Relaxed structures: Fd-3m MgIn2S4(100) on I-4 Cu2ZnSnS4(100)

2 cells of MgIn2S4(100) on 2 of Cu2ZnSnS4(100), with [010] along [001]; the film is strained by +0.2% and +0.0% in the plane and −0.2% along its normal. The learned potential PET-MAD placed the film on the substrate, for up to three pairs of terminations. DFT then relaxed up to 6 Å on each side of the interface, with the rest of the substrate held and the rest of the film rigid, and the same atoms of each slab alone.

The interface (36 Cu, 28 In, 14 Mg, 128 S, 18 Sn and 18 Zn atoms), relaxed in r2SCAN+rVV10:
242
Lattice="0 10.7689 0 -10.7916 0 0 0 0 57.6" pbc="T T F"
S -9.363 9.623 6.84
S -3.967 9.623 6.84
S -6.854 6.584 6.904
S -1.458 6.584 6.904
Sn -8.13 8.156 8.153
Sn -2.735 8.156 8.153
Cu -10.537 10.191 8.546
Cu -5.141 10.191 8.546
Zn -5.644 5.97 8.604
Zn -0.248 5.97 8.604
Cu -8.105 2.675 9.372
Cu -2.709 2.675 9.372
S -9.551 1.166 9.698
S -4.156 1.166 9.698
S -6.653 4.163 9.75
S -1.258 4.163 9.75
S -9.369 6.748 9.848
S -3.973 6.748 9.848
S -6.733 9.38 9.828
S -1.338 9.38 9.828
Cu -8.063 5.372 11.125
Cu -2.667 5.372 11.125
Cu -10.773 8.05 11.109
Cu -5.377 8.05 11.109
Zn -8.083 10.719 11.122
Zn -2.687 10.719 11.122
Sn -10.763 2.676 11.213
Sn -5.367 2.676 11.213
S -6.69 6.687 12.424
S -1.294 6.687 12.424
S -9.53 9.462 12.462
S -4.134 9.462 12.462
S -6.816 1.28 12.587
S -1.42 1.28 12.587
S -9.329 4.11 12.559
S -3.933 4.11 12.559
Cu -5.396 0 13.851
Cu 0 0 13.851
Cu -8.094 2.692 13.851
Cu -2.698 2.692 13.851
Zn -5.396 5.385 13.851
Zn 0 5.385 13.851
Sn -8.094 8.077 13.851
Sn -2.698 8.077 13.851
S -9.399 1.3 15.121
S -4.003 1.3 15.121
S -6.823 4.085 15.156
S -1.428 4.085 15.156
S -6.666 9.469 15.244
S -1.27 9.469 15.244
S -9.486 6.684 15.278
S -4.091 6.684 15.278
Zn -8.094 0 16.549
Zn -2.698 0 16.549
Sn -5.396 2.692 16.549
Sn 0 2.692 16.549
Cu -8.094 5.385 16.549
Cu -2.698 5.385 16.549
Cu -5.396 8.077 16.549
Cu 0 8.077 16.549
S -6.701 6.684 17.819
S -1.305 6.684 17.819
S -9.364 4.085 17.942
S -3.968 4.085 17.942
S -9.521 9.469 17.854
S -4.125 9.469 17.854
S -6.789 1.3 17.976
S -1.393 1.3 17.976
Cu -5.396 0 19.247
Cu 0 0 19.247
Cu -8.094 2.692 19.247
Cu -2.698 2.692 19.247
Zn -5.396 5.385 19.247
Zn 0 5.385 19.247
Sn -8.094 8.077 19.247
Sn -2.698 8.077 19.247
S -9.399 1.3 20.517
S -4.003 1.3 20.517
S -6.823 4.085 20.552
S -1.428 4.085 20.552
S -6.666 9.469 20.639
S -1.27 9.469 20.639
S -9.486 6.684 20.674
S -4.091 6.684 20.674
Zn -8.094 0 21.945
Zn -2.698 0 21.945
Sn -5.396 2.692 21.945
Sn 0 2.692 21.945
Cu -8.094 5.385 21.945
Cu -2.698 5.385 21.945
Cu -5.396 8.077 21.945
Cu 0 8.077 21.945
S -6.701 6.684 23.215
S -1.305 6.684 23.215
S -9.521 9.469 23.25
S -4.125 9.469 23.25
S -9.364 4.085 23.337
S -3.968 4.085 23.337
S -6.789 1.3 23.372
S -1.393 1.3 23.372
Cu -5.396 0 24.642
Cu 0 0 24.642
Cu -8.094 2.692 24.642
Cu -2.698 2.692 24.642
Zn -5.396 5.385 24.642
Zn 0 5.385 24.642
Sn -8.094 8.077 24.642
Sn -2.698 8.077 24.642
S -9.41 1.309 25.914
S -3.966 1.262 25.911
S -1.455 4.112 25.926
S -6.833 4.086 25.956
S -1.252 9.444 26.044
S -6.652 9.47 26.017
S -9.515 6.701 26.056
S -4.091 6.691 26.079
Sn -5.362 2.684 27.288
Sn -0.045 2.711 27.318
Cu -8.151 5.371 27.316
Zn -8.136 10.704 27.303
Cu -2.656 5.44 27.363
Cu -5.362 8.118 27.356
Cu -0.018 8.05 27.401
Zn -2.677 10.714 27.385
S -6.836 6.804 28.512
S -6.736 1.226 28.693
S -9.451 4.133 28.716
S -3.957 4.096 28.692
S -1.276 6.654 28.707
S -9.509 9.447 28.664
S -4.047 9.396 28.709
S -1.354 1.274 28.761
Cu -8.46 2.357 29.598
Zn -5.492 5.567 29.803
Cu -2.742 2.562 30.017
Cu -10.619 0.076 30.094
Cu -5.307 10.728 30.09
Zn -0.086 5.325 30.246
Sn -8.123 8.108 30.161
Sn -2.575 8.08 30.207
S -6.418 4.078 31.425
S -4.197 6.688 31.411
S -1.393 9.758 31.388
S -4.118 1.367 31.482
S -9.352 1.463 31.452
S -1.298 3.801 31.487
S -9.414 6.617 31.498
S -6.597 9.43 31.489
In -6.832 1.489 31.73
In -3.79 4.171 31.817
Mg -10.566 10.712 32.934
Mg -6.508 4.387 33.848
S -1.141 6.463 34.03
S -4.029 9.373 34.05
In -3.872 1.111 34.102
S -9.114 4.04 34.105
In -0.905 3.953 34.134
S -6.579 1.258 34.226
In -9.405 6.653 34.224
In -6.533 9.329 34.238
S -1.28 1.397 34.265
S -4.046 3.803 34.267
S -6.774 6.746 34.3
S -9.175 9.261 34.287
Mg -2.601 7.899 35.437
Mg -8.132 2.533 35.728
S -3.902 1.333 36.784
S -1.292 3.841 36.77
S -6.749 9.271 36.847
In -1.324 1.211 36.893
In -3.879 3.932 36.938
S -6.544 4.007 36.895
S -9.28 6.692 36.863
In -6.667 6.662 36.891
In -9.381 9.269 36.9
S -1.21 9.363 36.933
S -9.506 1.102 37.008
S -4.039 6.525 36.951
Mg -10.709 5.271 38.236
Mg -5.313 10.656 38.236
S -1.194 1.155 39.512
S -4.031 4.01 39.512
S -6.59 6.54 39.512
S -9.427 9.395 39.512
In -9.357 1.236 39.58
S -6.729 1.318 39.648
S -9.287 3.847 39.649
In -6.659 3.928 39.579
In -3.961 6.62 39.58
S -1.333 6.702 39.648
S -3.891 9.232 39.649
In -1.263 9.313 39.579
Mg -2.615 2.579 40.925
Mg -8.011 7.963 40.925
S -9.274 1.299 42.198
S -6.747 3.859 42.195
S -3.879 6.683 42.198
S -1.351 9.243 42.195
In -6.661 1.235 42.267
S -4.048 1.164 42.337
In -9.36 3.925 42.266
S -1.181 3.994 42.334
S -9.444 6.549 42.337
In -1.265 6.62 42.267
In -3.964 9.31 42.266
S -6.576 9.379 42.334
Mg -5.313 5.271 43.609
Mg -10.709 10.656 43.609
S -1.439 1.337 44.808
S -6.835 6.721 44.808
S -6.63 1.173 44.881
S -9.474 4.06 44.886
S -1.234 6.557 44.881
S -4.078 9.445 44.886
In -4.059 1.286 44.965
In -1.339 3.954 44.955
In -9.455 6.671 44.965
In -6.735 9.338 44.955
S -3.956 3.867 45.156
S -9.351 9.252 45.156
Mg -7.882 2.761 46.244
Mg -2.487 8.145 46.244
In -1.277 1.14 47.282
In -6.673 6.524 47.282
S -9.458 1.271 47.475
S -1.33 3.718 47.538
S -4.062 6.655 47.475
S -6.726 9.103 47.538
S -3.891 1.274 47.648
S -9.287 6.658 47.648
In -4.035 3.942 47.894
S -6.658 4.104 47.897
In -9.431 9.327 47.894
S -1.262 9.489 47.897
Mg -10.031 4.493 48.651
Mg -4.635 9.878 48.651
In -9.29 1.357 50.009
In -3.894 6.741 50.009
S -3.65 4.418 50.335
S -9.045 9.802 50.335
S -9.665 3.52 50.785
S -4.27 8.904 50.785

The strained slab of Fd-3m MgIn2S4(100) alone (28 In, 14 Mg and 56 S atoms), relaxed in r2SCAN+rVV10:
98
Lattice="0 10.7689 0 -10.7916 0 0 0 0 33.6" pbc="T T F"
S -8.848 0.742 6.908
S -6.181 4.035 7.077
S -1.522 3.97 7.299
S -4.314 0.96 7.446
In -3.814 3.408 7.42
In -6.762 1.599 7.582
Mg -9.991 0.5 8.945
Mg -6.477 4.487 9.433
S -9.074 4.009 9.827
In -1.282 4.029 9.782
S -1.047 6.576 9.914
In -3.924 1.052 10.024
S -4.149 9.295 9.986
S -1.253 1.372 10.089
S -4.051 3.783 10.124
S -6.649 1.251 10.171
S -6.849 6.77 10.192
S -9.168 9.264 10.18
In -9.42 6.485 10.398
In -6.599 9.416 10.413
Mg -2.585 7.918 11.336
Mg -8.124 2.655 11.597
S -1.285 3.882 12.566
S -3.867 1.295 12.676
In -1.273 1.273 12.74
In -3.878 3.9 12.787
S -4.012 6.516 12.835
In -6.607 6.608 12.802
In -9.425 9.315 12.786
S -1.213 9.393 12.829
S -9.47 1.151 12.889
S -6.538 4.008 12.857
S -9.237 6.709 12.892
S -6.789 9.219 12.902
Mg -10.708 5.269 14.135
Mg -5.312 10.654 14.135
S -1.193 1.153 15.411
S -4.031 4.008 15.411
S -6.589 6.538 15.411
S -9.426 9.393 15.411
In -9.356 1.233 15.479
S -6.729 1.315 15.547
S -9.286 3.845 15.548
In -6.658 3.926 15.478
In -3.96 6.618 15.479
S -1.333 6.7 15.547
S -3.89 9.229 15.548
In -1.262 9.31 15.478
Mg -2.615 2.577 16.824
Mg -8.011 7.961 16.824
S -9.274 1.296 18.097
S -6.746 3.856 18.094
S -3.878 6.681 18.097
S -1.35 9.241 18.094
In -6.66 1.233 18.166
S -4.048 1.162 18.236
In -9.359 3.923 18.165
S -1.18 3.992 18.233
S -9.444 6.546 18.236
In -1.264 6.617 18.166
In -3.964 9.308 18.165
S -6.576 9.376 18.233
Mg -5.312 5.269 19.509
Mg -10.708 10.654 19.509
S -1.439 1.335 20.707
S -6.835 6.719 20.707
S -6.63 1.17 20.78
S -9.474 4.058 20.785
S -1.234 6.555 20.78
S -4.078 9.443 20.785
In -4.059 1.284 20.864
In -1.339 3.952 20.854
In -9.455 6.669 20.864
In -6.735 9.336 20.854
S -3.955 3.865 21.055
S -9.351 9.25 21.055
Mg -7.882 2.759 22.143
Mg -2.486 8.143 22.143
In -1.277 1.138 23.181
In -6.673 6.522 23.181
S -9.458 1.268 23.374
S -1.33 3.716 23.437
S -4.062 6.653 23.374
S -6.726 9.1 23.437
S -3.891 1.271 23.547
S -9.286 6.656 23.547
In -4.034 3.94 23.793
S -6.658 4.102 23.796
In -9.43 9.324 23.793
S -1.262 9.486 23.796
Mg -10.031 4.491 24.55
Mg -4.635 9.876 24.55
In -9.289 1.354 25.908
In -3.893 6.739 25.908
S -3.649 4.415 26.234
S -9.045 9.8 26.234
S -9.665 3.518 26.684
S -4.269 8.902 26.684

The interface (36 Cu, 28 In, 14 Mg, 128 S, 18 Sn and 18 Zn atoms), relaxed in r2SCAN+rVV10:
242
Lattice="0 10.7689 0 -10.7916 0 0 0 0 57.6" pbc="T T F"
S -8.949 4.797 6.825
S -3.553 4.797 6.825
S -7.422 6.274 6.929
S -2.027 6.274 6.929
Sn -8.668 8.341 8.04
Sn -3.272 8.341 8.04
Zn -5.405 5.524 8.215
Zn -0.009 5.524 8.215
Cu -8.528 3.329 8.415
Cu -3.132 3.329 8.415
Cu -10.445 10.395 8.805
Cu -5.049 10.395 8.805
S -9.293 1.409 9.348
S -3.897 1.409 9.348
S -6.723 4.079 9.501
S -1.327 4.079 9.501
S -6.783 9.297 9.513
S -1.387 9.297 9.513
S -9.54 6.74 9.724
S -4.144 6.74 9.724
Cu -8.086 5.37 10.818
Cu -2.69 5.37 10.818
Zn -8.018 10.751 10.811
Zn -2.622 10.751 10.811
Sn -10.755 2.68 10.903
Sn -5.36 2.68 10.903
Cu -5.447 8.118 10.966
Cu -0.051 8.118 10.966
S -6.726 6.667 12.17
S -1.33 6.667 12.17
S -9.498 9.521 12.181
S -4.102 9.521 12.181
S -6.78 1.289 12.296
S -1.385 1.289 12.296
S -9.333 4.083 12.279
S -3.938 4.083 12.279
Cu -5.396 0 13.576
Cu 0 0 13.576
Cu -8.094 2.692 13.576
Cu -2.698 2.692 13.576
Zn -5.396 5.385 13.576
Zn 0 5.385 13.576
Sn -8.094 8.077 13.576
Sn -2.698 8.077 13.576
S -9.399 1.3 14.846
S -4.003 1.3 14.846
S -6.823 4.085 14.881
S -1.428 4.085 14.881
S -9.486 6.684 15.003
S -4.091 6.684 15.003
S -6.666 9.469 14.969
S -1.27 9.469 14.969
Zn -8.094 0 16.274
Zn -2.698 0 16.274
Sn -5.396 2.692 16.274
Sn 0 2.692 16.274
Cu -8.094 5.385 16.274
Cu -2.698 5.385 16.274
Cu -5.396 8.077 16.274
Cu 0 8.077 16.274
S -6.701 6.684 17.544
S -1.305 6.684 17.544
S -9.521 9.469 17.579
S -4.125 9.469 17.579
S -6.789 1.3 17.701
S -1.393 1.3 17.701
S -9.364 4.085 17.666
S -3.968 4.085 17.666
Cu -5.396 0 18.971
Cu 0 0 18.971
Cu -8.094 2.692 18.971
Cu -2.698 2.692 18.971
Zn -5.396 5.385 18.971
Zn 0 5.385 18.971
Sn -8.094 8.077 18.971
Sn -2.698 8.077 18.971
S -9.399 1.3 20.242
S -4.003 1.3 20.242
S -6.823 4.085 20.277
S -1.428 4.085 20.277
S -9.486 6.684 20.399
S -4.091 6.684 20.399
S -6.666 9.469 20.364
S -1.27 9.469 20.364
Zn -8.094 0 21.669
Zn -2.698 0 21.669
Sn -5.396 2.692 21.669
Sn 0 2.692 21.669
Cu -8.094 5.385 21.669
Cu -2.698 5.385 21.669
Cu -5.396 8.077 21.669
Cu 0 8.077 21.669
S -6.701 6.684 22.94
S -1.305 6.684 22.94
S -9.521 9.469 22.974
S -4.125 9.469 22.974
S -6.789 1.3 23.097
S -1.393 1.3 23.097
S -9.364 4.085 23.062
S -3.968 4.085 23.062
Cu -5.396 0 24.367
Cu 0 0 24.367
Cu -8.094 2.692 24.367
Cu -2.698 2.692 24.367
Zn -5.396 5.385 24.367
Zn 0 5.385 24.367
Sn -8.094 8.077 24.367
Sn -2.698 8.077 24.367
S -9.38 1.289 25.64
S -3.978 1.287 25.64
S -6.854 4.1 25.693
S -1.459 4.101 25.672
S -6.674 9.499 25.748
S -9.533 6.719 25.777
S -4.095 6.687 25.797
S -1.237 9.439 25.753
Sn -5.438 2.643 27.028
Sn -0.007 2.696 27.017
Cu -8.161 5.429 27.047
Cu -5.375 8.114 27.049
Zn -2.707 10.689 27.044
Cu -2.696 5.425 27.099
Cu -0.036 8.045 27.15
Zn -8.138 10.711 27.108
S -6.904 6.915 28.24
S -9.429 4.118 28.422
S -4.081 4.133 28.418
S -1.334 6.677 28.432
S -3.975 9.339 28.38
S -9.511 9.417 28.441
S -1.316 1.204 28.481
S -6.781 1.274 28.545
Cu -2.479 2.916 29.259
Zn -5.578 5.613 29.47
Cu -5.311 10.684 29.545
Cu -10.279 0.402 29.58
Cu -8.175 2.747 29.682
Zn -0.03 5.4 29.834
Sn -2.191 8.445 29.997
Sn -7.859 8.405 30.053
S -7.051 4.41 30.799
S -1.302 3.707 30.995
S -4.1 6.726 30.971
S -9.218 1.421 31.238
S -9.593 6.882 31.213
S -5.641 3.297 31.797
S -5.023 10.479 31.777
In -3.389 4.586 32.003
In -7.374 0.248 32.365
Mg -10.53 2.865 32.76
Mg -4.88 8.191 32.763
S -1.144 5.653 33.297
In -8.705 6.613 33.57
S -8.742 9.36 33.887
S -1.045 1.178 34.117
S -6.219 6.558 34.114
In -3.785 0.888 34.159
S -8.813 4.07 34.155
S -3.619 3.537 34.311
In -6.227 3.841 34.256
S -3.187 9.16 34.309
In -0.526 9.495 34.31
S -6.333 1.236 34.529
S -0.275 6.96 34.65
Mg -2.167 5.169 35.495
Mg -7.706 10.485 35.822
S -3.434 1.075 36.797
S -6.269 4.028 36.829
S -8.731 6.617 36.809
In -0.856 1.322 36.873
S -9.044 1.389 36.947
In -8.887 4.064 36.867
In -6.202 6.626 36.877
S -3.548 6.635 36.929
In -3.369 9.231 36.921
S -0.746 9.483 36.872
S -0.7 3.887 36.951
S -6.018 9.193 36.967
Mg -4.812 2.552 38.23
Mg -10.208 7.937 38.23
S -0.698 1.291 39.506
S -8.931 3.821 39.506
S -6.094 6.676 39.506
S -3.535 9.205 39.506
S -6.234 1.128 39.643
In -8.862 1.209 39.573
In -0.768 3.901 39.574
S -3.395 3.983 39.642
S -0.838 6.513 39.643
In -3.466 6.594 39.573
In -6.164 9.286 39.574
S -8.791 9.368 39.642
Mg -7.509 5.245 40.919
Mg -2.114 10.629 40.919
S -8.774 1.14 42.189
S -0.85 3.964 42.192
S -3.378 6.524 42.189
S -6.246 9.349 42.192
In -6.161 1.207 42.26
S -3.548 1.275 42.328
S -6.076 3.83 42.331
In -3.464 3.901 42.261
In -0.765 6.591 42.26
S -8.944 6.66 42.328
S -0.681 9.214 42.331
In -8.86 9.285 42.261
Mg -10.208 2.552 43.604
Mg -4.812 7.937 43.604
S -8.685 4.002 44.802
S -3.29 9.387 44.802
In -3.39 1.235 44.949
S -6.046 1.341 44.88
S -3.495 3.838 44.875
In -8.786 6.619 44.949
S -0.651 6.726 44.88
S -8.891 9.223 44.875
In -6.065 3.952 44.959
In -0.669 9.337 44.959
S -0.773 1.149 45.15
S -6.169 6.533 45.15
Mg -7.638 0.042 46.238
Mg -2.242 5.426 46.238
In -8.847 3.805 47.276
In -3.452 9.19 47.276
S -3.399 0.999 47.532
S -0.666 3.936 47.469
S -8.795 6.384 47.532
S -6.062 9.321 47.469
S -6.234 3.939 47.642
S -0.838 9.324 47.642
In -0.694 1.223 47.888
S -8.862 1.385 47.891
In -6.09 6.608 47.888
S -3.467 6.77 47.891
Mg -5.489 1.775 48.645
Mg -0.094 7.159 48.645
In -0.835 4.022 50.003
In -6.231 9.407 50.003
S -1.079 1.699 50.329
S -6.475 7.083 50.329
S -5.855 0.801 50.779
S -0.459 6.185 50.779
